Relaxed point defects in La3Sc5O12 (Ia-3d)

Each is one defect in a periodic cell, named by the atoms that it adds and removes. Nearby atoms may have rearranged, and its site needn't be the most stable one. Unless it was free, the lattice is the bulk crystal's, which may come from another functional.

Mn in place of one Sc atom (La12MnO48Sc19, charge +4), loosely relaxed in r2SCAN:
80
Lattice="6.5796 6.5796 -6.5796 6.5796 6.5796 6.5796 6.5796 -6.5796 -6.5796" pbc="T T T"
O 12.849 0.748 -11.136
Sc 11.517 0 -9.87
Sc 9.875 3.265 -9.825
O 14.553 2.548 -9.509
O 10.179 1.261 -9.125
Sc 13.194 3.303 -8.226
O 9.156 3.67 -7.857
O 8.479 -0.361 -7.325
O 7.293 -4.567 -6.961
O 12.486 1.929 -6.993
O 13.799 4.624 -6.844
Sc 6.575 -6.537 -6.557
Sc 9.838 -1.645 -6.568
La 9.872 1.643 -6.628
La 16.445 4.944 -6.535
Sc 9.892 4.956 -6.541
Sc 6.571 -0.059 -6.445
O 7.22 1.955 -6.319
O 11.172 -0.351 -5.899
O 8.627 6.314 -5.786
O 15.056 6.945 -5.838
O 15.738 2.91 -5.304
O 10.644 3.632 -5.26
O 9.232 -3.026 -5.247
La 13.188 3.121 -4.963
La 6.579 -3.336 -4.929
Sc 6.616 3.278 -4.937
O 6.947 -0.758 -4.587
O 13.525 0.69 -4.634
O 12.473 6.078 -4.506
O 9.505 1.293 -4.05
O 16.76 5.317 -4.038
O 10.547 7.791 -3.792
O 7.974 4.03 -3.653
O 5.278 2.61 -3.645
O 14.405 9.076 -3.554
La 4.914 -0.002 -3.289
Sc 8.224 0 -3.289
La 11.54 -0.002 -3.288
Sc 9.882 3.15 -3.348
Sc 16.455 3.315 -3.335
La 8.167 6.578 -3.288
Mn 11.512 6.579 -3.291
La 14.851 6.579 -3.294
Sc 9.881 -3.151 -3.233
O 11.854 2.523 -2.953
O 14.404 4.081 -3.027
O 5.277 -2.61 -2.938
O 10.548 5.367 -2.788
O 2.927 1.344 -2.601
O 9.505 -1.294 -2.533
O 12.475 7.081 -2.077
O 6.946 0.762 -1.995
O 6.268 5.832 -2.024
La 6.581 3.341 -1.651
Sc 13.138 3.328 -1.67
La 13.19 10.042 -1.625
O 3.966 3.701 -1.361
O 9.231 3.025 -1.336
O 10.644 9.528 -1.319
O 4.598 -0.339 -0.769
O 8.627 6.843 -0.792
O 11.174 0.353 -0.68
O 12.385 4.61 -0.346
La 3.26 1.67 -0.172
Sc 6.571 0.058 -0.139
Sc 9.837 1.646 -0.013
Sc 6.574 6.536 -0.024
Sc 9.891 8.202 -0.041
La 9.836 4.903 0.17
O 5.806 1.969 0.344
O 7.291 4.567 0.383
O 12.484 11.229 0.409
O 11.178 6.918 0.767
O 10.547 2.877 1.361
Sc 6.559 3.25 1.67
O 9.507 5.236 2.599
O 5.273 4.055 2.951
Sc 8.226 6.579 3.289
O 6.947 5.89 4.634

Mn in place of one Sc atom (La12MnO48Sc19, charge +2, atomic moments summing to 1.9 μB), loosely relaxed in r2SCAN:
80
Lattice="6.5796 6.5796 -6.5796 6.5796 6.5796 6.5796 6.5796 -6.5796 -6.5796" pbc="T T T"
O 12.838 0.74 -11.152
Sc 11.516 0 -9.87
Sc 9.868 3.271 -9.841
O 14.543 2.548 -9.501
O 10.191 1.28 -9.131
Sc 13.195 3.302 -8.222
O 9.156 3.668 -7.871
O 8.488 -0.367 -7.322
O 7.294 -4.579 -6.957
O 12.481 1.947 -6.975
O 13.817 4.62 -6.852
Sc 6.582 -6.55 -6.561
Sc 9.834 -1.647 -6.57
La 9.868 1.642 -6.625
Sc 6.549 -0.052 -6.51
Sc 9.891 4.945 -6.547
La 16.443 4.944 -6.535
O 7.238 1.959 -6.31
O 11.165 -0.351 -5.89
O 8.599 6.282 -5.824
O 15.066 6.95 -5.839
O 9.213 -3.017 -5.251
O 15.739 2.911 -5.291
O 10.63 3.599 -5.289
La 6.582 -3.334 -4.926
La 13.176 3.172 -4.942
Sc 6.617 3.279 -4.941
O 6.944 -0.73 -4.606
O 13.516 0.706 -4.621
O 12.562 6.024 -4.51
O 9.505 1.311 -4.022
O 16.771 5.299 -4.03
O 10.464 7.798 -3.846
O 7.963 4.029 -3.66
O 5.285 2.6 -3.644
O 14.431 9.112 -3.587
La 4.922 -0.002 -3.289
Sc 8.223 -0.001 -3.29
La 11.53 0.001 -3.29
Sc 9.901 3.217 -3.343
Sc 16.449 3.31 -3.319
La 8.213 6.578 -3.292
Mn 11.514 6.579 -3.291
La 14.811 6.58 -3.292
Sc 9.9 -3.217 -3.239
O 14.432 4.047 -2.993
O 5.283 -2.6 -2.938
O 11.857 2.532 -2.946
O 10.465 5.36 -2.736
O 9.507 -1.313 -2.561
O 2.935 1.33 -2.586
O 12.563 7.134 -2.072
O 6.944 0.732 -1.976
O 6.258 5.84 -2.009
La 6.586 3.336 -1.651
Sc 13.14 3.324 -1.656
La 13.174 9.99 -1.64
O 9.212 3.017 -1.334
O 3.971 3.684 -1.344
O 10.628 9.562 -1.292
O 4.595 -0.345 -0.759
O 8.6 6.873 -0.758
O 11.166 0.352 -0.69
O 12.4 4.581 -0.309
Sc 6.549 0.052 -0.072
La 3.277 1.65 -0.118
Sc 9.834 1.648 -0.012
Sc 6.581 6.55 -0.021
Sc 9.89 8.213 -0.037
La 9.856 4.919 0.119
O 5.821 1.998 0.308
O 7.293 4.58 0.378
O 12.477 11.213 0.393
O 11.173 6.923 0.757
O 10.551 2.892 1.344
Sc 6.56 3.255 1.655
O 9.514 5.251 2.583
O 5.275 4.048 2.944
Sc 8.224 6.58 3.29
O 6.936 5.875 4.619

Mn in place of one Sc atom (La12MnO48Sc19, charge -2, atomic moments summing to 4.1 μB), loosely relaxed in r2SCAN:
80
Lattice="6.5796 6.5796 -6.5796 6.5796 6.5796 6.5796 6.5796 -6.5796 -6.5796" pbc="T T T"
O 12.806 0.723 -11.187
Sc 11.517 -0.001 -9.87
O 14.481 2.568 -9.506
O 10.22 1.314 -9.15
Sc 13.161 3.283 -8.226
O 9.153 3.642 -7.89
O 8.551 -0.361 -7.302
O 13.893 4.604 -6.955
O 7.298 -4.601 -6.934
O 12.439 1.973 -6.936
Sc 9.869 -1.643 -6.586
La 9.873 1.643 -6.582
Sc 9.877 4.928 -6.575
La 16.448 4.944 -6.581
Sc 13.154 6.567 -6.56
O 7.313 1.976 -6.208
O 11.184 -0.356 -5.864
O 8.556 6.217 -5.867
O 15.13 6.944 -5.861
O 9.136 -2.915 -5.266
O 15.736 2.938 -5.271
O 10.593 3.63 -5.266
La 6.579 -3.289 -4.933
Sc 6.581 3.297 -4.936
La 13.143 3.323 -4.936
O 6.931 -0.722 -4.599
O 13.517 0.715 -4.609
O 12.824 5.823 -4.636
O 9.521 1.305 -4.014
O 16.801 5.264 -4.012
O 10.2 7.925 -4.047
O 7.901 4.009 -3.656
O 14.473 9.154 -3.651
O 5.265 2.576 -3.649
La 4.93 -0.003 -3.286
Sc 8.224 0 -3.289
La 11.525 0 -3.29
Sc 9.876 3.308 -3.28
Sc 16.448 3.292 -3.29
La 8.29 6.577 -3.291
Mn 11.515 6.58 -3.291
La 14.734 6.578 -3.294
Sc 9.875 9.852 -3.302
Sc 16.448 9.867 -3.29
O 5.265 -2.578 -2.934
O 11.845 2.563 -2.928
O 14.473 4.003 -2.93
O 9.522 -1.306 -2.568
O 2.936 1.318 -2.58
O 10.201 5.234 -2.533
O 6.931 0.723 -1.982
O 6.226 5.856 -1.973
O 12.825 7.336 -1.945
La 13.143 9.84 -1.651
La 6.58 3.29 -1.648
Sc 13.153 3.294 -1.64
O 9.135 2.916 -1.317
O 4.009 3.645 -1.315
O 10.592 9.529 -1.314
O 4.604 -0.362 -0.727
O 11.186 0.359 -0.717
O 8.556 6.94 -0.716
O 12.438 4.603 -0.341
Sc 0.003 0 0.001
La 3.307 1.639 0.033
Sc 9.869 1.645 0.004
La 9.885 4.938 -0.034
Sc 6.582 6.579 -0.003
Sc 13.153 6.591 -0.021
Sc 9.877 8.229 -0.007
O 5.859 1.976 0.339
O 7.297 4.601 0.354
O 12.436 11.185 0.354
O 11.184 6.941 0.729
O 10.59 2.935 1.314
Sc 6.574 3.284 1.64
O 9.515 5.262 2.579
O 5.264 4.016 2.924
Sc 8.224 6.579 3.289
O 6.938 5.867 4.608

Mn in place of one Sc atom (La12MnO48Sc19, charge +3, atomic moments summing to 1 μB), loosely relaxed in r2SCAN:
80
Lattice="6.5796 6.5796 -6.5796 6.5796 6.5796 6.5796 6.5796 -6.5796 -6.5796" pbc="T T T"
O 12.849 0.739 -11.14
Sc 11.517 0 -9.87
Sc 9.871 3.27 -9.834
O 14.551 2.545 -9.5
O 10.179 1.267 -9.132
Sc 13.194 3.304 -8.224
O 9.154 3.669 -7.866
O 8.481 -0.369 -7.326
O 7.295 -4.575 -6.959
O 12.486 1.936 -6.987
O 13.807 4.625 -6.847
Sc 6.579 -6.545 -6.561
Sc 9.836 -1.646 -6.567
La 9.869 1.64 -6.631
Sc 6.563 -0.063 -6.474
Sc 9.891 4.947 -6.544
La 16.446 4.95 -6.53
O 7.226 1.955 -6.316
O 11.17 -0.35 -5.894
O 8.612 6.296 -5.805
O 15.059 6.953 -5.836
O 15.737 2.911 -5.295
O 10.631 3.606 -5.281
O 9.225 -3.023 -5.246
La 13.181 3.147 -4.955
La 6.582 -3.34 -4.925
Sc 6.615 3.276 -4.939
O 6.945 -0.746 -4.595
O 13.522 0.701 -4.627
O 12.516 6.045 -4.495
O 9.506 1.3 -4.036
O 16.761 5.311 -4.029
O 10.506 7.78 -3.832
O 7.971 4.033 -3.661
O 5.279 2.604 -3.644
O 14.418 9.091 -3.573
Sc 9.889 3.18 -3.353
La 4.917 -0.003 -3.288
Sc 8.223 -0.001 -3.29
La 11.54 -0.001 -3.289
Sc 16.451 3.31 -3.326
La 8.19 6.577 -3.29
Mn 11.512 6.579 -3.29
La 14.831 6.579 -3.294
Sc 9.888 -3.181 -3.228
O 11.853 2.532 -2.952
O 14.417 4.065 -3.009
O 5.279 -2.605 -2.938
O 10.506 5.379 -2.747
O 2.932 1.335 -2.592
O 9.506 -1.301 -2.546
O 12.517 7.114 -2.086
O 6.944 0.748 -1.987
O 6.268 5.839 -2.02
La 6.583 3.341 -1.653
Sc 13.138 3.326 -1.661
La 13.181 10.016 -1.635
O 3.965 3.695 -1.354
O 9.223 3.022 -1.337
O 10.631 9.554 -1.298
O 4.599 -0.341 -0.758
O 8.613 6.861 -0.775
O 11.172 0.354 -0.686
O 12.397 4.588 -0.317
Sc 6.564 0.063 -0.108
La 3.267 1.662 -0.144
Sc 9.836 1.648 -0.014
Sc 6.578 6.545 -0.02
Sc 9.89 8.21 -0.037
La 9.846 4.911 0.143
O 5.817 1.992 0.317
O 7.294 4.575 0.38
O 12.484 11.222 0.403
O 11.178 6.919 0.758
O 10.546 2.883 1.354
Sc 6.56 3.253 1.66
O 9.511 5.245 2.589
O 5.272 4.047 2.948
Sc 8.225 6.579 3.289
O 6.942 5.881 4.625

Mn in place of one Sc atom (La24MnO96Sc39, atomic moments summing to 3.8 μB), relaxed in r2SCAN:
160
Lattice="0 0 -13.1591 0 13.1591 0 13.1591 0 0" pbc="T T T"
Sc 3.293 4.931 -13.154
La 9.873 4.934 -13.158
Sc 0.003 6.577 -13.157
La 3.286 8.225 -13.156
Sc 3.309 11.517 -13.148
La 9.868 11.517 -13.148
O 5.848 2.017 -12.867
O 7.303 4.605 -12.797
O 0.723 8.556 -12.8
O 12.438 11.179 -12.801
O 8.554 0.361 -12.452
O 1.975 12.798 -12.46
O 4.603 6.232 -12.436
O 11.186 6.927 -12.433
O 10.583 2.936 -11.847
O 2.585 3.616 -11.849
O 9.15 9.509 -11.847
O 4.04 10.225 -11.832
La 0.003 3.275 -11.515
Sc 6.581 3.269 -11.526
La 6.577 9.844 -11.503
Sc 0.017 9.879 -11.508
O 12.809 0.724 -11.182
O 0.362 5.857 -11.18
O 6.93 7.314 -11.178
O 6.164 12.658 -11.168
O 3.674 1.23 -10.639
O 9.521 5.267 -10.584
O 2.947 7.909 -10.571
O 10.216 11.847 -10.595
O 7.876 2.561 -10.199
O 5.273 4.006 -10.239
O 11.857 9.159 -10.221
O 1.343 10.604 -10.22
La 1.685 0 -9.869
Mn 4.916 0 -9.869
La 8.178 0 -9.869
Sc 11.512 0 -9.869
Sc 3.312 3.266 -9.881
Sc 9.874 3.283 -9.865
Sc 1.654 6.579 -9.87
La 4.934 6.579 -9.869
Sc 8.228 6.58 -9.869
La 11.522 6.579 -9.869
Sc 3.313 9.893 -9.857
Sc 9.875 9.877 -9.873
O 1.342 2.554 -9.518
O 11.856 4 -9.518
O 5.274 9.154 -9.5
O 7.877 10.598 -9.539
O 2.947 5.249 -9.167
O 9.521 7.892 -9.154
O 10.216 1.311 -9.143
O 3.674 11.928 -9.099
O 6.164 0.501 -8.571
O 6.93 5.846 -8.561
O 0.363 7.301 -8.559
O 12.809 12.435 -8.557
Sc 0.017 3.28 -8.232
La 6.577 3.318 -8.236
La 0.005 9.882 -8.223
Sc 6.581 9.891 -8.212
O 4.04 2.934 -7.907
O 9.15 3.65 -7.891
O 2.585 9.542 -7.889
O 10.583 10.223 -7.891
O 1.975 0.36 -7.278
O 11.186 6.232 -7.306
O 4.603 6.926 -7.303
O 8.553 12.798 -7.287
O 12.439 1.98 -6.937
O 0.723 4.602 -6.939
O 7.304 8.555 -6.942
O 5.847 11.142 -6.871
Sc 0.001 0.002 -6.581
Sc 3.31 1.642 -6.591
La 9.868 1.642 -6.59
La 3.287 4.933 -6.582
Sc 9.879 4.937 -6.58
Sc 0.003 6.581 -6.582
Sc 6.585 6.582 -6.578
Sc 3.294 8.228 -6.584
La 9.874 8.226 -6.581
La 3.294 11.523 -6.56
Sc 9.871 11.513 -6.569
Sc 6.568 13.119 -6.571
O 7.268 1.967 -6.286
O 5.868 4.602 -6.229
O 12.444 8.561 -6.232
O 0.716 11.181 -6.221
O 8.564 6.233 -5.865
O 1.981 6.934 -5.867
O 11.18 12.812 -5.856
O 4.602 0.347 -5.835
O 2.578 2.94 -5.285
O 10.597 3.641 -5.27
O 9.148 10.214 -5.261
O 4.001 9.498 -5.248
Sc 6.585 3.273 -4.952
La 13.158 3.286 -4.943
Sc 0.002 9.866 -4.929
La 6.576 9.852 -4.919
O 0.345 0.723 -4.597
O 12.81 5.863 -4.606
O 6.236 7.298 -4.601
O 6.932 12.427 -4.588
O 9.51 1.316 -4.021
O 3.643 5.275 -4.022
O 10.223 7.891 -4.008
O 2.936 11.84 -3.998
O 5.268 2.578 -3.654
O 7.897 4.011 -3.666
O 1.309 9.144 -3.63
O 11.846 10.589 -3.64
Sc 1.642 0 -3.289
La 4.936 0.001 -3.289
Sc 8.226 0 -3.289
La 11.514 -0.001 -3.289
Sc 3.29 3.294 -3.301
Sc 9.871 3.291 -3.295
La 1.646 6.579 -3.289
Sc 4.937 6.58 -3.29
La 8.231 6.58 -3.29
Sc 11.519 6.579 -3.29
Sc 3.29 9.865 -3.277
Sc 9.871 9.868 -3.284
O 1.31 4.015 -2.95
O 11.846 2.57 -2.939
O 7.897 9.148 -2.914
O 5.268 10.582 -2.925
O 2.935 1.319 -2.58
O 10.223 5.269 -2.572
O 3.643 7.884 -2.557
O 9.51 11.843 -2.558
O 6.932 0.732 -1.991
O 6.236 5.862 -1.978
O 12.809 7.297 -1.974
O 0.345 12.436 -1.983
Sc 0.002 3.293 -1.652
La 6.576 3.307 -1.661
La -0.001 9.873 -1.637
Sc 6.585 9.886 -1.628
O 9.148 2.946 -1.319
O 4.002 3.662 -1.331
O 10.597 9.517 -1.309
O 2.578 10.218 -1.294
O 11.18 0.348 -0.723
O 1.98 6.225 -0.712
O 8.564 6.927 -0.714
O 4.602 12.812 -0.743
O 0.715 1.978 -0.358
O 12.443 4.597 -0.348
O 5.867 8.558 -0.35
O 7.268 11.193 -0.294
Sc 6.569 0.041 -0.008
La 3.294 1.636 -0.017
Sc 9.87 1.646 -0.01
Sc 6.584 6.578 -0.001
Sc 9.879 8.222 0
Sc 0.002 13.156 0.001

Mn in place of one Sc atom (La24MnO96Sc39, charge -1, atomic moments summing to 4.7 μB), relaxed in r2SCAN:
160
Lattice="0 0 -13.1591 0 13.1591 0 13.1591 0 0" pbc="T T T"
Sc 0.005 0.002 -13.151
La 9.865 4.936 -13.152
Sc 6.577 6.583 -13.153
Sc 3.303 11.515 -13.154
La 3.311 1.64 -13.112
La 3.293 8.225 -13.149
La 9.863 11.519 -13.15
Sc 6.575 13.15 -13.138
O 5.861 1.983 -12.824
O 7.294 4.598 -12.807
O 0.716 8.559 -12.814
O 12.435 11.181 -12.813
O 8.561 0.361 -12.448
O 4.6 6.228 -12.446
O 11.178 6.934 -12.443
O 1.98 12.8 -12.45
O 4.01 10.205 -11.852
O 10.595 2.943 -11.846
O 2.554 3.664 -11.845
O 9.147 9.519 -11.847
La 0.007 3.28 -11.508
Sc 6.567 3.284 -11.513
La 6.559 9.915 -11.509
Sc 13.155 9.87 -11.518
O 12.811 0.722 -11.183
O 0.344 5.865 -11.182
O 6.929 7.291 -11.182
O 6.255 12.402 -11.212
O 3.618 1.343 -10.625
O 9.519 5.269 -10.591
O 2.935 7.885 -10.597
O 10.22 11.844 -10.592
O 7.892 2.579 -10.23
O 5.264 4.022 -10.225
O 11.845 9.146 -10.224
O 1.31 10.581 -10.232
La 1.721 0 -9.869
Mn 4.936 0 -9.869
La 8.149 0 -9.87
Sc 11.515 0 -9.869
Sc 3.296 3.269 -9.877
Sc 9.865 3.282 -9.867
Sc 1.645 6.58 -9.869
La 4.93 6.58 -9.869
Sc 8.221 6.58 -9.869
La 11.512 6.58 -9.869
Sc 3.295 9.891 -9.861
Sc 9.865 9.877 -9.871
O 1.31 2.578 -9.506
O 11.846 4.013 -9.515
O 5.264 9.137 -9.513
O 7.891 10.579 -9.509
O 10.22 1.314 -9.147
O 2.935 5.275 -9.141
O 9.519 7.89 -9.147
O 3.618 11.816 -9.113
O 6.929 5.867 -8.556
O 0.344 7.294 -8.556
O 12.811 12.437 -8.555
O 6.255 0.757 -8.527
La 6.56 3.243 -8.229
Sc 13.155 3.289 -8.22
La 0.006 9.879 -8.23
Sc 6.567 9.875 -8.225
O 4.011 2.954 -7.887
O 9.148 3.64 -7.891
O 2.554 9.496 -7.893
O 10.595 10.217 -7.892
O 1.979 0.36 -7.288
O 11.177 6.226 -7.295
O 4.6 6.932 -7.292
O 8.561 12.797 -7.291
O 12.435 1.978 -6.925
O 0.716 4.601 -6.924
O 7.294 8.561 -6.931
O 5.86 11.176 -6.914
Sc 6.575 0.009 -6.601
Sc 3.303 1.645 -6.585
La 9.863 1.639 -6.589
La 3.292 4.934 -6.589
Sc 9.863 4.932 -6.579
Sc -0.001 6.58 -6.58
Sc 6.577 6.576 -6.585
Sc 3.286 8.224 -6.574
La 9.865 8.224 -6.586
La 3.312 11.521 -6.626
Sc 9.874 11.511 -6.58
Sc 0.005 13.157 -6.587
O 7.316 1.977 -6.206
O 5.859 4.599 -6.229
O 12.439 8.557 -6.227
O 0.722 11.181 -6.231
O 8.556 6.229 -5.858
O 1.974 6.93 -5.853
O 11.183 12.806 -5.858
O 4.606 0.355 -5.848
O 2.573 2.936 -5.27
O 10.592 3.643 -5.267
O 4.012 9.518 -5.269
O 9.152 10.215 -5.269
La 0.005 3.284 -4.933
Sc 6.584 3.295 -4.934
Sc 0.007 9.87 -4.938
La 6.576 9.879 -4.934
O 0.349 0.721 -4.599
O 12.807 5.858 -4.6
O 6.23 7.298 -4.601
O 6.933 12.432 -4.594
O 9.524 1.314 -4.005
O 3.642 5.268 -4.009
O 10.223 7.89 -4.012
O 2.938 11.845 -4.003
O 5.269 2.576 -3.644
O 7.897 4.016 -3.641
O 1.315 9.147 -3.641
O 11.85 10.586 -3.645
Sc 1.648 0 -3.289
La 4.939 0 -3.29
Sc 8.225 0 -3.29
La 11.517 0 -3.289
Sc 3.292 3.284 -3.286
Sc 9.871 3.289 -3.289
La 1.646 6.58 -3.289
Sc 4.935 6.58 -3.29
La 8.224 6.58 -3.29
Sc 11.515 6.58 -3.289
Sc 3.293 9.875 -3.293
Sc 9.87 9.87 -3.29
O 11.85 2.573 -2.934
O 1.315 4.013 -2.938
O 7.897 9.142 -2.938
O 5.268 10.583 -2.936
O 2.939 1.314 -2.576
O 10.223 5.269 -2.567
O 3.642 7.891 -2.57
O 9.524 11.845 -2.574
O 6.933 0.727 -1.986
O 6.23 5.861 -1.979
O 12.807 7.301 -1.98
O 0.35 12.438 -1.98
Sc 0.007 3.29 -1.641
La 6.576 3.279 -1.646
La 0.004 9.876 -1.646
Sc 6.584 9.864 -1.646
O 9.152 2.943 -1.311
O 4.012 3.642 -1.31
O 10.591 9.516 -1.313
O 2.573 10.223 -1.309
O 11.183 0.353 -0.722
O 1.974 6.229 -0.726
O 8.556 6.93 -0.721
O 4.605 12.805 -0.731
O 12.439 4.602 -0.352
O 5.859 8.56 -0.35
O 7.315 11.182 -0.373
O 0.722 1.978 -0.348
Sc 9.875 1.648 0.001
Sc 3.286 4.936 -0.005
Sc -0.001 6.58 0
Sc 9.863 8.227 0

Mn in place of one Sc atom (La24MnO96Sc39, charge +1, atomic moments summing to 2.8 μB), relaxed in r2SCAN:
160
Lattice="0 0 -13.1591 0 13.1591 0 13.1591 0 0" pbc="T T T"
Sc 13.155 0.001 -13.155
Sc 9.848 1.637 -13.155
Sc 0.004 6.573 -13.156
Sc 3.294 4.917 -13.138
Sc 3.294 11.51 -13.135
La 9.866 11.511 -13.148
O 5.828 1.988 -12.836
O 7.298 4.589 -12.801
O 0.729 8.552 -12.8
O 12.45 11.182 -12.795
O 8.517 0.354 -12.425
O 4.603 6.222 -12.434
O 11.189 6.924 -12.429
O 1.992 12.83 -12.43
O 4.042 10.194 -11.858
O 10.58 2.924 -11.845
O 2.621 3.563 -11.836
O 9.152 9.506 -11.848
La 0.004 3.279 -11.516
Sc 6.576 3.265 -11.519
La 6.59 9.796 -11.505
Sc 0.022 9.873 -11.507
O 12.818 0.728 -11.173
O 0.372 5.845 -11.178
O 6.933 7.3 -11.183
O 6.121 12.582 -11.074
O 9.523 5.265 -10.585
O 2.947 7.901 -10.58
O 10.213 11.855 -10.598
O 3.751 1.204 -10.447
O 7.878 2.56 -10.199
O 5.276 4.017 -10.228
O 11.858 9.164 -10.217
O 1.353 10.604 -10.224
La 1.657 0 -9.869
Mn 4.936 0 -9.87
La 8.215 0 -9.869
Sc 11.515 0 -9.869
Sc 9.874 3.285 -9.868
Sc 1.651 6.579 -9.869
La 4.941 6.58 -9.869
Sc 8.234 6.58 -9.869
La 11.524 6.58 -9.869
Sc 3.314 9.848 -9.902
Sc 9.874 9.874 -9.871
Sc 3.314 3.311 -9.836
O 1.353 2.555 -9.514
O 11.858 3.995 -9.522
O 5.275 9.142 -9.51
O 7.878 10.599 -9.539
O 3.751 11.955 -9.293
O 2.948 5.258 -9.159
O 9.523 7.894 -9.154
O 10.213 1.304 -9.141
O 6.121 0.577 -8.665
O 6.933 5.859 -8.556
O 0.372 7.314 -8.56
O 12.818 12.432 -8.566
Sc 0.022 3.286 -8.232
La 6.589 3.365 -8.231
La 0.004 9.881 -8.222
Sc 6.576 9.894 -8.22
O 4.042 2.965 -7.881
O 9.152 3.653 -7.891
O 2.621 9.596 -7.902
O 10.58 10.235 -7.894
O 1.992 0.329 -7.308
O 11.189 6.235 -7.31
O 4.603 6.936 -7.305
O 8.517 12.805 -7.314
O 12.45 1.977 -6.944
O 0.728 4.607 -6.939
O 7.298 8.571 -6.938
O 5.828 11.171 -6.903
Sc 13.155 -0.001 -6.584
Sc 3.295 1.649 -6.604
La 9.865 1.648 -6.59
La 3.29 4.948 -6.559
Sc 9.88 4.943 -6.578
Sc 0.004 6.585 -6.583
Sc 6.585 6.596 -6.572
Sc 3.294 8.242 -6.601
La 9.877 8.234 -6.579
Sc 9.848 11.522 -6.583
Sc 6.556 13.127 -6.558
La 3.28 11.523 -6.505
O 7.248 1.968 -6.306
O 5.872 4.619 -6.214
O 12.439 8.565 -6.236
O 0.717 11.181 -6.216
O 4.594 0.358 -5.852
O 8.565 6.242 -5.864
O 1.982 6.952 -5.872
O 11.17 12.813 -5.875
O 2.571 2.93 -5.28
O 10.591 3.635 -5.275
O 3.999 9.503 -5.25
O 9.141 10.229 -5.262
Sc 6.576 3.269 -4.952
La 13.153 3.29 -4.944
La 6.579 9.849 -4.921
Sc 13.15 9.868 -4.927
O 0.345 0.714 -4.604
O 12.81 5.867 -4.606
O 6.232 7.309 -4.596
O 6.922 12.45 -4.61
O 9.498 1.31 -4.024
O 3.639 5.272 -4.019
O 10.221 7.897 -4.003
O 2.935 11.845 -4.011
O 7.889 3.999 -3.663
O 5.266 2.565 -3.647
O 1.305 9.152 -3.629
O 11.84 10.6 -3.636
Sc 1.635 0 -3.29
La 4.928 0 -3.29
Sc 8.219 0 -3.29
La 11.505 0 -3.29
Sc 3.285 3.298 -3.305
Sc 9.866 3.287 -3.295
La 1.641 6.579 -3.289
Sc 4.935 6.58 -3.29
La 8.229 6.58 -3.29
Sc 11.515 6.579 -3.29
Sc 3.285 9.861 -3.274
Sc 9.866 9.872 -3.284
O 1.305 4.006 -2.95
O 11.84 2.559 -2.944
O 7.889 9.16 -2.917
O 5.266 10.594 -2.932
O 2.935 1.314 -2.568
O 10.22 5.263 -2.576
O 3.639 7.887 -2.56
O 9.498 11.849 -2.555
O 6.921 0.709 -1.969
O 6.232 5.85 -1.983
O 12.81 7.292 -1.973
O 0.345 12.445 -1.976
La 6.579 3.31 -1.659
Sc 13.149 3.291 -1.653
Sc 6.576 9.89 -1.628
La 13.152 9.869 -1.635
O 9.141 2.93 -1.317
O 3.999 3.656 -1.329
O 10.591 9.524 -1.305
O 2.571 10.228 -1.3
O 11.171 0.346 -0.704
O 1.982 6.207 -0.707
O 8.565 6.918 -0.715
O 4.594 12.801 -0.727
O 0.716 1.979 -0.363
O 5.872 8.54 -0.365
O 12.439 4.594 -0.343
O 7.248 11.191 -0.274
La 3.279 1.637 -0.073
Sc 6.556 0.032 -0.022
La 9.877 4.925 0
Sc 6.585 6.564 -0.008
La 3.291 8.211 -0.02
Sc 9.88 8.216 -0.001
